Relaxed surfaces of Ti2BC (Pmma)

Miller indices refer to the conventional cell with roughly a = 6.2 Å, b = 3.0 Å, c = 17.9 Å. A slab's termination, or an adsorbate's site, needn't be the most stable one. Unless it was free, the lattice is the bulk crystal's, which may come from another functional.

A (001) slab (8 B, 8 C and 16 Ti atoms), relaxed in r2SCAN with the first 18 atoms held:
32
Lattice="3.0418 0 0 0 6.3022 0 0 0 30.3514" pbc="T T F"
Ti 0 1.576 11.637
C 1.521 3.161 11.645
C 1.521 6.293 11.645
Ti 0 4.727 11.688
Ti 1.521 0.003 13.724
Ti 1.521 3.148 13.724
B 0 4.727 14.439
B 0 1.576 14.466
B 1.521 1.576 15.384
B 1.521 4.727 15.372
Ti 0 0 16.261
Ti 0 3.151 16.261
B 1.521 4.727 17.138
B 1.521 1.576 17.15
B 0 1.576 18.083
B 0 4.727 18.056
Ti 1.521 3.154 18.798
Ti 1.521 6.299 18.798
C 1.521 3.177 7.384
Ti 0 4.727 7.413
C 1.521 6.276 7.384
Ti 0 1.576 7.458
Ti 1.521 0.103 9.55
C 0 1.576 9.512
Ti 1.521 3.048 9.55
Ti 0 1.576 20.847
Ti 0 4.727 20.825
C 1.521 0.006 20.879
C 1.521 3.145 20.879
Ti 1.521 3.29 22.887
Ti 1.521 6.163 22.887
C 0 4.727 23.043

A (001) slab (8 B, 8 C and 16 Ti atoms), relaxed in r2SCAN with the first 15 atoms held:
32
Lattice="3.0418 0 0 0 6.3022 0 0 0 30.3391" pbc="T T F"
Ti 1.521 0.109 11.642
C 0 1.576 11.625
Ti 1.521 3.042 11.642
Ti 0 1.576 13.741
C 1.521 3.161 13.748
C 1.521 6.293 13.748
Ti 0 4.727 13.791
Ti 1.521 0.003 15.828
Ti 1.521 3.148 15.828
B 0 4.727 16.543
B 0 1.576 16.57
B 1.521 1.576 17.488
B 1.521 4.727 17.476
Ti 0 0 18.365
Ti 0 3.151 18.365
C 0 4.727 7.335
Ti 1.521 3.293 7.475
Ti 1.521 6.16 7.475
Ti 0 1.576 9.536
C 1.521 3.158 9.497
Ti 0 4.727 9.534
C 1.521 6.295 9.497
B 1.521 1.576 19.248
B 1.521 4.727 19.242
B 0 1.576 20.185
B 0 4.727 20.179
Ti 1.521 3.152 20.889
Ti 1.521 6.302 20.889
Ti 0 1.576 22.886
Ti 0 4.727 22.89
C 1.521 0 23.006
C 1.521 3.151 23.006

A (210) slab (40 B, 40 C and 80 Ti atoms), relaxed in r2SCAN with the first 64 atoms held:
160
Lattice="8.7595 0 0 0 17.7375 0 0 0 24.6238" pbc="T T F"
B 1.134 1.822 10.633
B 5.513 1.795 10.633
Ti 3.325 2.537 10.635
Ti 7.701 2.537 10.631
Ti 1.134 4.574 10.633
C 3.317 4.616 10.626
Ti 5.513 4.624 10.633
C 7.71 4.616 10.639
C 5.513 6.74 10.633
Ti 7.625 6.723 10.557
Ti 5.513 8.826 10.633
Ti 1.134 8.911 10.633
C 3.323 8.869 10.633
C 7.703 8.869 10.633
C 1.134 10.997 10.633
Ti 3.245 11.015 10.557
Ti 1.134 13.113 10.633
C 3.33 13.121 10.639
C 7.696 13.121 10.626
Ti 5.513 13.164 10.633
Ti 3.321 15.201 10.631
Ti 7.705 15.201 10.635
B 1.134 15.942 10.633
B 5.513 15.915 10.633
Ti 3.402 6.723 10.708
Ti 7.781 11.015 10.708
Ti 2.267 0 11.727
Ti 6.647 0 11.727
B 0.077 0.889 11.727
B 4.457 0.877 11.727
B 4.457 16.848 11.727
B 0.077 16.86 11.727
Ti 5.512 6.723 12.746
Ti 1.133 11.015 12.746
B 3.401 1.795 12.821
B 7.78 1.822 12.821
Ti 1.213 2.537 12.823
Ti 5.589 2.537 12.819
C 1.204 4.616 12.815
Ti 3.401 4.624 12.821
C 5.597 4.616 12.828
Ti 7.78 4.574 12.821
C 3.401 6.74 12.821
Ti 3.401 8.826 12.821
C 1.211 8.869 12.821
C 5.591 8.869 12.821
Ti 7.78 8.911 12.821
C 7.78 10.997 12.821
C 1.218 13.121 12.828
C 5.584 13.121 12.815
Ti 7.78 13.113 12.821
Ti 3.401 13.164 12.821
Ti 1.209 15.201 12.819
Ti 5.593 15.201 12.823
B 3.401 15.915 12.821
B 7.78 15.942 12.821
Ti 1.289 6.723 12.897
Ti 5.669 11.015 12.897
Ti 0.155 0 13.916
Ti 4.534 0 13.916
B 2.344 0.877 13.916
B 6.724 0.889 13.916
B 2.344 16.848 13.916
B 6.724 16.86 13.916
Ti 2.026 0.005 7.413
B 4.289 0.84 7.418
B 8.666 0.835 7.416
B 4.286 16.902 7.416
B 8.668 16.898 7.418
Ti 6.406 17.733 7.413
B 3.223 1.789 8.396
B 7.599 1.783 8.39
Ti 1.016 2.553 8.4
Ti 5.398 2.555 8.397
C 1.131 4.635 8.357
C 5.448 4.622 8.356
Ti 0.963 6.736 8.446
C 7.675 6.748 8.434
C 1.118 8.839 8.397
C 5.498 8.898 8.397
C 3.295 10.989 8.434
Ti 5.343 11.001 8.446
C 1.068 13.116 8.356
C 5.511 13.103 8.357
Ti 1.018 15.183 8.397
Ti 5.396 15.184 8.4
B 7.603 15.948 8.396
B 3.22 15.955 8.39
Ti 5.598 6.74 8.53
Ti 1.218 10.998 8.53
Ti 3.272 4.627 8.62
Ti 7.666 4.64 8.595
Ti 7.68 8.836 8.598
Ti 3.3 8.902 8.598
Ti 3.287 13.097 8.595
Ti 7.651 13.111 8.62
B 2.166 0.894 9.526
B 6.544 0.886 9.524
B 6.545 16.843 9.526
B 2.164 16.852 9.524
Ti 4.35 -0.002 9.584
Ti 8.73 0.002 9.584
Ti 3.348 6.725 14.937
Ti 7.727 11.012 14.937
B 1.306 1.778 15.045
B 5.684 1.807 15.041
Ti 3.492 2.524 14.979
Ti 7.879 2.526 14.996
Ti 1.265 4.614 14.965
C 3.47 4.608 15.013
Ti 5.668 4.559 14.96
C 7.826 4.611 15
C 1.257 6.738 14.994
Ti 7.908 6.715 14.995
Ti 1.243 8.831 14.963
C 3.435 8.881 14.998
Ti 5.623 8.907 14.963
C 7.815 8.857 14.998
Ti 3.528 11.023 14.995
C 5.636 10.999 14.994
C 3.447 13.127 15
Ti 5.645 13.123 14.965
C 7.85 13.129 15.013
Ti 1.288 13.179 14.96
Ti 3.499 15.212 14.996
Ti 7.872 15.213 14.979
B 1.305 15.93 15.041
B 5.686 15.959 15.045
Ti 2.491 -0.001 16.158
Ti 6.871 0.001 16.158
B 0.259 0.89 16.2
B 4.637 0.908 16.2
B 0.257 16.83 16.2
B 4.638 16.848 16.2
Ti 3.525 4.56 17.008
Ti 7.883 4.615 17.024
Ti 7.84 8.821 17.016
Ti 3.46 8.917 17.016
Ti 3.503 13.122 17.024
Ti 7.904 13.177 17.008
B 7.945 1.926 17.131
B 3.565 1.963 17.122
Ti 1.166 6.738 17.082
Ti 5.546 11 17.082
B 3.565 15.811 17.131
B 7.945 15.775 17.122
C 5.676 4.616 17.248
Ti 5.809 6.725 17.159
C 7.853 6.738 17.154
C 5.647 8.835 17.22
C 1.268 8.902 17.22
Ti 1.429 11.013 17.159
C 3.473 11 17.154
C 1.296 13.122 17.248
Ti 1.391 2.572 17.251
Ti 5.784 2.564 17.252
C 1.337 4.61 17.251
C 5.717 13.128 17.251
Ti 1.404 15.173 17.252
Ti 5.771 15.166 17.251
